Relaxed structures: Pbcm CaNb2O4(100) on Fm-3m Xe(100)

1 cell of CaNb2O4(100) on 4 of Xe(100), with [001] along [001]; the film is strained by +5.0% and +3.0% in the plane and −1.8% along its normal. The learned potential PET-MAD placed the film on the substrate, for up to three pairs of terminations. DFT then relaxed up to 6 Å on each side of the interface, with the rest of the substrate held and the rest of the film rigid, and the same atoms of each slab alone.

The interface (20 Ca, 40 Nb, 80 O and 24 Xe atoms), relaxed in r2SCAN+rVV10:
164
Lattice="4.3282 4.3282 0 -8.6563 8.6563 0 0 0 57.6" pbc="T T F"
Xe 2.141 2.17 6.965
Xe -2.187 6.498 6.965
Xe 2.141 6.498 6.965
Xe -2.187 10.826 6.965
Xe -0.011 4.323 10.123
Xe 4.317 4.323 10.123
Xe -4.339 8.651 10.123
Xe -0.011 8.651 10.123
Xe -2.164 2.164 13.243
Xe 2.164 2.164 13.243
Xe -6.492 6.492 13.243
Xe -2.164 6.492 13.243
Xe 0 0 16.304
Xe -4.328 4.328 16.304
Xe 0 4.328 16.304
Xe -4.328 8.656 16.304
Xe 2.121 2.22 19.234
Xe -2.143 2.153 19.281
Xe -6.444 6.482 19.632
Xe -2.193 6.553 19.596
Xe -3.879 3.958 22.399
Xe -4.811 9.224 22.384
Xe 0.004 4.342 24.197
Xe 4.154 4.466 24.212
Nb -5.464 5.489 24.591
Nb -3.307 7.659 24.592
O -3.49 5.708 25.271
O -5.329 7.496 25.342
O -1.303 7.799 25.347
O -3.089 9.638 25.265
Nb -4.369 6.557 26.938
Nb -2.247 8.763 26.938
Ca -0.05 6.553 27.002
Ca -6.58 8.753 26.997
O 1.961 2.364 27.743
O 2.216 6.438 27.743
O -0.183 0.214 27.756
O 0.064 4.293 27.759
O -6.412 6.462 27.778
O -2.343 6.721 27.781
O -4.277 8.598 27.775
O -0.206 8.856 27.777
Nb -0.038 2.216 28.448
Nb 2.067 4.439 28.448
Ca -2.244 4.426 28.639
Ca -4.379 10.889 28.638
Nb -5.475 5.495 29.43
Nb -3.311 7.659 29.431
O 0.838 1.343 30.142
O -0.942 3.118 30.085
O 2.968 3.536 30.086
O 1.193 5.316 30.141
O -3.467 5.649 30.209
O -3.156 9.668 30.208
O -5.294 7.477 30.262
O -1.329 7.84 30.262
Nb -1.15 1.165 30.94
Nb 1.014 3.329 30.941
Ca -0.04 6.541 31.721
Ca -6.589 8.773 31.723
Nb -4.363 6.543 31.869
Nb -2.261 8.774 31.869
O -2.085 2.135 32.607
O 1.983 2.39 32.612
O 0.046 4.273 32.609
O 4.117 4.525 32.612
O -6.414 6.466 32.69
O -2.344 6.714 32.693
O -4.281 8.604 32.691
O -0.211 8.852 32.694
Nb -0.035 2.213 33.434
Nb 2.066 4.444 33.435
Ca -2.263 4.444 33.58
Ca -4.368 10.87 33.579
Nb -5.477 5.495 34.362
Nb -3.312 7.659 34.362
O 0.861 1.326 35.117
O -0.966 3.15 35.055
O 2.997 3.513 35.062
O 1.17 5.338 35.113
O -3.468 5.652 35.149
O -3.156 9.666 35.145
O -5.293 7.481 35.203
O -1.33 7.841 35.203
Nb -1.15 1.165 35.9
Nb 1.014 3.329 35.901
Ca -0.04 6.541 36.681
Ca -6.589 8.773 36.683
Nb -4.363 6.543 36.829
Nb -2.261 8.774 36.829
O -2.085 2.135 37.567
O 1.983 2.39 37.572
O 0.046 4.273 37.569
O 4.117 4.525 37.572
O -6.414 6.466 37.65
O -2.344 6.714 37.653
O -4.281 8.604 37.651
O -0.211 8.852 37.654
Nb -0.035 2.213 38.394
Nb 2.066 4.444 38.395
Ca -2.263 4.444 38.54
Ca -4.368 10.87 38.539
Nb -5.477 5.495 39.322
Nb -3.312 7.659 39.322
O -0.966 3.15 40.015
O 2.997 3.513 40.022
O 0.861 1.326 40.078
O 1.17 5.338 40.074
O -3.468 5.652 40.11
O -3.156 9.666 40.105
O -5.293 7.481 40.163
O -1.33 7.841 40.163
Nb -1.15 1.165 40.861
Nb 1.014 3.329 40.861
Ca -0.04 6.541 41.641
Ca -6.589 8.773 41.643
Nb -4.363 6.543 41.789
Nb -2.261 8.774 41.789
O -2.085 2.135 42.528
O 1.983 2.39 42.532
O 0.046 4.273 42.529
O 4.117 4.525 42.532
O -6.414 6.466 42.61
O -2.344 6.714 42.613
O -4.281 8.604 42.611
O -0.211 8.852 42.614
Nb -0.035 2.213 43.354
Nb 2.066 4.444 43.355
Ca -2.263 4.444 43.5
Ca -4.368 10.87 43.5
Nb -5.477 5.495 44.283
Nb -3.312 7.659 44.282
O 0.861 1.323 45.025
O -0.966 3.151 44.983
O 3.001 3.512 44.986
O 1.172 5.34 45.024
O -3.478 5.663 45.084
O -5.28 7.466 45.118
O -1.34 7.855 45.116
O -3.144 9.656 45.083
Nb -1.148 1.166 45.803
Nb 1.016 3.33 45.802
Ca -0.059 6.571 46.584
Ca -6.566 8.749 46.587
Nb -2.26 8.772 46.75
Nb -4.361 6.545 46.751
O -0.208 0.207 47.481
O -2.084 2.129 47.48
O 1.98 2.394 47.481
O 0.057 4.271 47.479
O -4.507 4.53 47.477
O -6.447 6.456 47.475
O -2.347 6.686 47.476
O -4.274 8.626 47.477
Ca -2.281 4.464 48.222
Ca -4.339 10.848 48.229
Nb -0.044 2.233 48.292
Nb 2.085 4.432 48.291
O 0.824 1.366 50.031
O -0.994 3.184 49.979
O 3.033 3.484 49.978
O 1.218 5.299 50.031
Nb -1.144 1.171 50.584
Nb 1.019 3.333 50.584

The strained slab of Pbcm CaNb2O4(100) alone (20 Ca, 40 Nb and 80 O atoms), relaxed in r2SCAN+rVV10:
140
Lattice="4.3282 4.3282 0 -8.6563 8.6563 0 0 0 40.32" pbc="T T F"
Nb -5.48 5.501 7.144
Nb -3.316 7.665 7.143
O -3.526 5.712 7.784
O -3.105 9.619 7.783
O -5.325 7.511 7.875
O -1.306 7.82 7.876
Nb -4.379 6.565 9.488
Ca -0.053 6.565 9.547
Ca -6.581 8.766 9.547
Nb -2.253 8.767 9.488
O -0.187 0.225 10.298
O -2.12 2.121 10.299
O 1.959 2.371 10.299
O 0.063 4.303 10.299
O -6.421 6.471 10.326
O -2.348 6.726 10.328
O -4.285 8.607 10.327
O -0.212 8.862 10.327
Nb -0.042 2.226 10.997
Nb 2.063 4.449 10.997
Ca -2.25 4.435 11.186
Ca -4.384 10.898 11.187
Nb -5.481 5.503 11.978
Nb -3.317 7.667 11.979
O -0.945 3.129 12.634
O 2.965 3.547 12.635
O 0.832 1.352 12.691
O 1.187 5.324 12.689
O -3.473 5.658 12.757
O -5.299 7.485 12.809
O -1.335 7.849 12.81
O -3.161 9.676 12.756
Nb -1.155 1.174 13.488
Nb 1.01 3.338 13.489
Ca -0.045 6.55 14.269
Ca -6.594 8.782 14.271
Nb -4.368 6.552 14.417
Nb -2.266 8.784 14.417
O -2.09 2.144 15.155
O 1.978 2.399 15.16
O 0.041 4.282 15.157
O 4.112 4.535 15.16
O -6.419 6.475 15.238
O -2.349 6.723 15.241
O -4.286 8.613 15.239
O -0.216 8.862 15.242
Nb -0.04 2.222 15.982
Nb 2.061 4.454 15.983
Ca -2.268 4.453 16.128
Ca -4.373 10.879 16.128
Nb -5.482 5.505 16.91
Nb -3.317 7.668 16.91
O -0.971 3.159 17.603
O 2.992 3.522 17.61
O 0.856 1.335 17.666
O 1.166 5.347 17.662
O -3.472 5.661 17.698
O -3.161 9.675 17.693
O -5.298 7.49 17.751
O -1.335 7.85 17.752
Nb -1.155 1.174 18.449
Nb 1.01 3.338 18.449
Ca -0.045 6.55 19.229
Ca -6.594 8.782 19.232
Nb -4.368 6.552 19.377
Nb -2.266 8.784 19.378
O -2.09 2.144 20.116
O 1.978 2.399 20.121
O 0.041 4.282 20.117
O 4.112 4.535 20.121
O -6.419 6.475 20.198
O -2.349 6.723 20.201
O -4.286 8.613 20.199
O -0.216 8.862 20.203
Nb -0.04 2.222 20.943
Nb 2.061 4.454 20.943
Ca -2.268 4.453 21.088
Ca -4.373 10.879 21.088
Nb -5.482 5.505 21.871
Nb -3.317 7.668 21.87
O 0.856 1.335 22.626
O -0.971 3.159 22.563
O 2.992 3.522 22.57
O 1.166 5.347 22.622
O -3.472 5.661 22.658
O -5.298 7.49 22.711
O -1.335 7.85 22.712
O -3.161 9.675 22.654
Nb -1.155 1.174 23.409
Nb 1.01 3.338 23.409
Ca -0.045 6.55 24.189
Ca -6.594 8.782 24.192
Nb -4.368 6.552 24.337
Nb -2.266 8.784 24.338
O -2.09 2.144 25.076
O 1.978 2.399 25.081
O 0.041 4.282 25.077
O 4.112 4.535 25.081
O -6.419 6.475 25.159
O -2.349 6.723 25.162
O -4.286 8.613 25.159
O -0.216 8.862 25.163
Nb -0.04 2.222 25.903
Nb 2.061 4.454 25.903
Ca -2.268 4.453 26.049
Ca -4.373 10.879 26.048
Nb -5.482 5.505 26.831
Nb -3.317 7.668 26.83
O -0.971 3.16 27.532
O 2.996 3.521 27.534
O 0.856 1.332 27.573
O 1.167 5.35 27.572
O -3.483 5.673 27.633
O -3.149 9.665 27.631
O -5.285 7.475 27.667
O -1.345 7.864 27.665
Nb -1.153 1.176 28.351
Nb 1.011 3.339 28.351
Ca -0.064 6.58 29.132
Ca -6.571 8.758 29.135
Nb -4.366 6.554 29.299
Nb -2.265 8.781 29.298
O -0.213 0.216 30.029
O -2.089 2.138 30.028
O 1.975 2.404 30.029
O 0.053 4.28 30.028
O -4.512 4.539 30.025
O -6.452 6.465 30.024
O -2.352 6.695 30.024
O -4.279 8.635 30.025
Nb -0.049 2.242 30.84
Nb 2.08 4.441 30.84
Ca -2.286 4.473 30.77
Ca -4.344 10.857 30.778
O -0.999 3.193 32.528
O 3.028 3.493 32.526
O 0.819 1.375 32.579
O 1.214 5.309 32.579
Nb -1.149 1.18 33.133
Nb 1.014 3.342 33.133

The strained slab of Pbcm CaNb2O4(100) alone (20 Ca, 40 Nb and 80 O atoms), relaxed in r2SCAN+rVV10:
140
Lattice="4.3282 4.3282 0 -8.6563 8.6563 0 0 0 40.32" pbc="T T F"
Nb -3.225 3.33 7.139
Nb -0.988 5.42 7.139
O -1.238 3.396 7.849
O -2.975 5.354 7.848
O 1.038 5.672 7.849
O -0.923 7.407 7.848
Ca -1.087 1.193 8.926
Ca -3.129 7.558 8.927
Nb -2.107 4.375 9.522
Nb 0.057 6.539 9.522
O -8.424 8.525 10.198
O -4.449 8.877 10.2
O -2.286 2.39 10.323
O -4.09 4.193 10.35
O -1.929 6.361 10.322
O -6.613 6.713 10.298
O -6.263 10.69 10.298
O -0.126 4.557 10.351
Nb -6.438 8.702 10.951
Nb -4.274 10.865 10.95
Ca 1.211 3.22 11.791
Ca -5.429 5.528 11.791
Nb -3.177 3.28 11.979
Nb -1.039 5.471 11.979
O -5.493 7.786 12.661
O -7.382 9.618 12.66
O -3.357 9.921 12.661
O -5.19 11.811 12.66
O -1.153 3.433 12.778
O -3.064 5.318 12.777
O 0.998 5.585 12.779
O -0.888 7.495 12.778
Nb -7.488 7.587 13.503
Nb -5.387 9.818 13.504
Ca -1.06 1.161 13.649
Ca -3.164 7.587 13.648
Nb -2.109 4.376 14.431
Nb 0.054 6.541 14.431
O -8.419 8.523 15.124
O -4.456 8.886 15.131
O -2.264 2.37 15.218
O -1.953 6.383 15.214
O -6.593 6.7 15.187
O -6.283 10.711 15.183
O -4.09 4.198 15.272
O -0.127 4.559 15.272
Nb -6.439 8.703 15.97
Nb -4.275 10.867 15.97
Ca 1.163 3.259 16.75
Ca -5.386 5.49 16.752
Nb -3.16 3.26 16.898
Nb -1.058 5.492 16.898
O -5.47 7.763 17.642
O -7.407 9.646 17.638
O -3.337 9.899 17.641
O -5.21 11.837 17.637
O -1.141 3.431 17.722
O -3.078 5.321 17.72
O 0.991 5.57 17.724
O -0.883 7.512 17.719
Nb -7.488 7.587 18.463
Nb -5.387 9.818 18.464
Ca -1.06 1.161 18.609
Ca -3.164 7.587 18.609
Nb -2.109 4.376 19.391
Nb 0.054 6.541 19.392
O -6.593 6.7 20.147
O -8.419 8.523 20.084
O -4.456 8.886 20.091
O -6.283 10.711 20.143
O -2.264 2.37 20.179
O -4.09 4.198 20.232
O -0.127 4.559 20.233
O -1.953 6.383 20.174
Nb -6.439 8.703 20.93
Nb -4.275 10.867 20.93
Ca 1.163 3.259 21.71
Ca -5.386 5.49 21.713
Nb -3.16 3.26 21.858
Nb -1.058 5.492 21.858
O -5.47 7.763 22.602
O -7.407 9.646 22.598
O -3.337 9.899 22.602
O -5.21 11.837 22.597
O -1.141 3.431 22.683
O -3.078 5.321 22.68
O 0.991 5.57 22.684
O -0.883 7.512 22.68
Nb -7.488 7.587 23.424
Nb -5.387 9.818 23.424
Ca -1.06 1.161 23.57
Ca -3.164 7.587 23.569
Nb -2.109 4.376 24.351
Nb 0.054 6.541 24.352
O -8.419 8.523 25.044
O -2.264 2.37 25.139
O -1.953 6.383 25.135
O -6.593 6.7 25.107
O -4.456 8.886 25.051
O -6.283 10.711 25.103
O -4.09 4.198 25.192
O -0.127 4.559 25.193
Nb -6.439 8.703 25.89
Nb -4.275 10.867 25.89
Ca 1.163 3.259 26.671
Ca -5.386 5.49 26.673
Nb -3.16 3.26 26.818
Nb -1.058 5.492 26.819
O -5.475 7.761 27.544
O -7.398 9.65 27.542
O -3.327 9.91 27.545
O -5.218 11.828 27.542
O -1.159 3.453 27.659
O -3.058 5.301 27.659
O 0.981 5.593 27.658
O -0.87 7.491 27.659
Nb -7.502 7.606 28.343
Nb -5.372 9.802 28.343
Ca -1.089 1.19 28.528
Ca -3.13 7.564 28.528
Nb -2.112 4.374 29.359
Nb 0.053 6.537 29.361
O -2.28 2.377 30.014
O -1.943 6.368 30.015
O -6.609 6.718 30.01
O -8.426 8.534 29.991
O -4.445 8.877 29.992
O -6.261 10.697 30.008
O -4.094 4.194 30.125
O -0.126 4.552 30.121
Nb -6.435 8.707 30.8
Nb -4.27 10.87 30.799
Ca 1.188 3.24 31.401
Ca -5.404 5.516 31.404
O -5.561 7.72 32.535
O -7.306 9.697 32.536
O -3.276 9.996 32.532
O -5.259 11.75 32.532
Nb -7.576 7.68 33.123
Nb -5.294 9.739 33.121
